Relaxed structures: F-43m SiGe(110) on Fm-3m NaCl(110)

3 cells of SiGe(110) on 3 of NaCl(110), with [1-1-2] along [1-1-2]; the film is strained by +0.4% and +0.4% in the plane and −0.1% along its normal. The learned potential PET-MAD placed the film on the substrate, for up to three pairs of terminations. DFT then relaxed up to 6 Å on each side of the interface, with the rest of the substrate held and the rest of the film rigid, and the same atoms of each slab alone.

The interface (Cl30Ge36H6Na30Si36), relaxed in r2SCAN+rVV10:
138
Lattice="3.9255 5.5514 0 -7.8509 5.5514 0 0 0 56" pbc="T T F"
Cl -5.883 5.551 6.549
Cl -1.958 5.551 6.549
Cl 1.968 5.551 6.549
Na -1.967 2.779 6.749
Na 1.958 2.779 6.749
Na -1.967 8.33 6.749
Na -7.845 5.554 8.467
Na -3.919 5.554 8.467
Na 0.006 5.554 8.467
Cl -3.927 2.776 8.562
Cl -0.001 2.776 8.562
Cl -3.927 8.328 8.562
Na -1.966 2.776 10.536
Na 1.959 2.776 10.536
Cl -5.887 5.551 10.488
Cl -1.962 5.551 10.488
Cl 1.964 5.551 10.488
Na -1.966 8.328 10.536
Na 0 0 12.47
Cl -3.925 2.776 12.47
Cl 0 2.776 12.47
Na -3.926 5.551 12.47
Na 0 5.551 12.47
Cl -3.926 8.327 12.47
Na -1.963 2.776 14.433
Na 1.963 2.776 14.433
Cl -5.888 5.551 14.433
Cl -1.963 5.551 14.433
Cl 1.963 5.551 14.433
Na -1.963 8.327 14.433
Na 0 0 16.396
Cl -3.925 2.776 16.396
Cl 0 2.776 16.396
Na -3.926 5.551 16.396
Na 0 5.551 16.396
Cl -3.926 8.327 16.396
Na -1.963 2.776 18.358
Na 1.963 2.776 18.358
Cl -5.888 5.551 18.358
Cl -1.963 5.551 18.358
Cl 1.963 5.551 18.358
Na -1.963 8.327 18.358
Cl -0.025 2.777 20.344
Na -0.023 5.565 20.347
Cl -3.938 8.319 20.259
Na -3.931 11.092 20.3
Cl -3.897 2.782 20.414
Na -3.869 5.548 20.36
Na 1.902 2.767 22.24
Cl -5.855 5.484 22.221
Cl 1.93 5.622 22.252
Na -2.027 8.266 22.263
Cl -1.895 5.545 22.389
Na -1.863 2.835 22.489
Cl -4.033 8.266 23.968
Na -3.899 10.995 24.017
Na -4.112 5.699 24.361
Cl 0.141 2.691 24.475
Na 0.381 5.444 24.527
Cl -3.44 3.184 25.007
Ge -1.674 6.158 26.494
Si 2.666 5.494 26.613
Ge -2.915 10.029 26.614
Si -2.442 3.882 26.904
Ge -0.712 2.224 27.006
Si -3.349 7.745 27.12
Si -0.577 6.575 28.648
Si 0.857 2.95 28.67
Ge -3.862 3.338 28.742
Si -5.759 4.79 28.715
Ge 1.46 5.276 28.674
Ge -5.058 7.088 28.66
Ge -0.502 2.45 30.631
Si -2.472 3.829 30.644
Si 2.748 5.698 30.649
Ge -1.829 6.146 30.643
Si -3.761 7.568 30.655
Ge -3.128 9.883 30.662
Si 0.799 2.922 32.602
Ge -3.785 3.384 32.603
Si -5.744 4.773 32.602
Ge 1.449 5.234 32.603
Si -0.51 6.623 32.602
Ge -5.093 7.085 32.603
Ge -0.514 2.459 34.556
Si -2.472 3.847 34.555
Si 2.762 5.698 34.555
Ge -1.822 6.16 34.556
Si -3.781 7.548 34.555
Ge -3.131 9.861 34.556
Si 0.799 2.922 36.509
Ge -3.785 3.384 36.51
Si -5.744 4.773 36.509
Ge 1.449 5.234 36.51
Si -0.51 6.623 36.509
Ge -5.093 7.085 36.51
Ge -0.514 2.459 38.463
Si -2.472 3.847 38.462
Si 2.762 5.698 38.462
Ge -1.822 6.16 38.463
Si -3.781 7.548 38.462
Ge -3.131 9.861 38.463
Si 0.799 2.922 40.416
Ge -3.785 3.384 40.416
Si -5.744 4.773 40.416
Ge 1.449 5.234 40.416
Si -0.51 6.623 40.416
Ge -5.093 7.085 40.416
Ge -0.514 2.459 42.37
Si -2.472 3.847 42.369
Si 2.762 5.698 42.369
Ge -1.822 6.16 42.37
Si -3.781 7.548 42.369
Ge -3.131 9.861 42.37
Si 0.801 2.921 44.321
Ge -3.781 3.382 44.321
Si -5.742 4.771 44.321
Ge 1.453 5.232 44.321
Si -0.508 6.621 44.321
Ge -5.089 7.083 44.321
Ge -0.508 2.455 46.272
Si -2.463 3.846 46.272
Si 2.77 5.697 46.272
Ge -1.817 6.156 46.272
Si -3.772 7.547 46.272
Ge -3.125 9.857 46.272
Si 0.819 2.925 48.2
Ge -3.799 3.374 48.186
Si -5.724 4.776 48.2
Ge 1.435 5.225 48.186
Si -0.49 6.626 48.2
Ge -5.108 7.075 48.186
H -0.001 2.64 49.415
H -2.966 3.67 49.445
H 2.268 5.521 49.445
H -1.31 6.341 49.415
H -4.275 7.371 49.445
H -2.618 10.042 49.415

The strained slab of F-43m SiGe(110) alone (Ge36H6Si36), relaxed in r2SCAN+rVV10:
78
Lattice="3.9255 5.5514 0 -7.8509 5.5514 0 0 0 38.4" pbc="T T F"
Ge -0.327 2.525 7.727
Ge -1.636 6.226 7.727
Ge -2.944 9.927 7.727
Si -2.08 3.986 8.484
Si 3.154 5.837 8.484
Si -3.389 7.687 8.485
Si 0.761 2.907 9.891
Ge -3.825 3.369 9.947
Si -5.782 4.757 9.891
Ge 1.409 5.219 9.947
Si -0.548 6.608 9.891
Ge -5.134 7.07 9.947
Ge -0.506 2.462 11.887
Si -2.471 3.847 11.906
Si 2.763 5.698 11.906
Ge -1.815 6.162 11.887
Si -3.779 7.549 11.906
Ge -3.123 9.864 11.887
Si 0.791 2.92 13.857
Ge -3.792 3.382 13.858
Si -5.751 4.771 13.857
Ge 1.442 5.232 13.858
Si -0.517 6.621 13.857
Ge -5.101 7.083 13.858
Ge -0.521 2.457 15.812
Si -2.48 3.845 15.811
Si 2.754 5.696 15.811
Ge -1.829 6.157 15.812
Si -3.788 7.546 15.811
Ge -3.138 9.858 15.812
Si 0.791 2.92 17.764
Ge -3.792 3.382 17.765
Si -5.751 4.771 17.764
Ge 1.442 5.232 17.765
Si -0.517 6.621 17.764
Ge -5.101 7.083 17.765
Ge -0.521 2.457 19.719
Si -2.48 3.845 19.718
Si 2.754 5.696 19.718
Ge -1.829 6.157 19.719
Si -3.788 7.546 19.718
Ge -3.138 9.858 19.719
Si 0.791 2.92 21.671
Ge -3.792 3.382 21.672
Si -5.751 4.771 21.671
Ge 1.442 5.232 21.672
Si -0.517 6.621 21.671
Ge -5.101 7.083 21.672
Ge -0.521 2.457 23.625
Si -2.48 3.845 23.625
Si 2.754 5.696 23.625
Ge -1.829 6.157 23.625
Si -3.788 7.546 23.625
Ge -3.138 9.858 23.625
Si 0.793 2.918 25.576
Ge -3.788 3.38 25.577
Si -5.749 4.769 25.576
Ge 1.446 5.23 25.577
Si -0.515 6.619 25.576
Ge -5.096 7.081 25.577
Ge -0.516 2.453 27.527
Si -2.471 3.844 27.527
Si 2.763 5.694 27.527
Ge -1.824 6.154 27.527
Si -3.779 7.545 27.527
Ge -3.133 9.855 27.527
Ge -3.807 3.372 29.442
Ge 1.427 5.223 29.442
Ge -5.115 7.073 29.442
Si 0.811 2.923 29.455
Si -5.731 4.774 29.455
Si -0.497 6.624 29.455
H -0.009 2.638 30.671
H -2.974 3.668 30.7
H 2.26 5.519 30.7
H -1.317 6.339 30.671
H -4.282 7.369 30.7
H -2.626 10.04 30.671
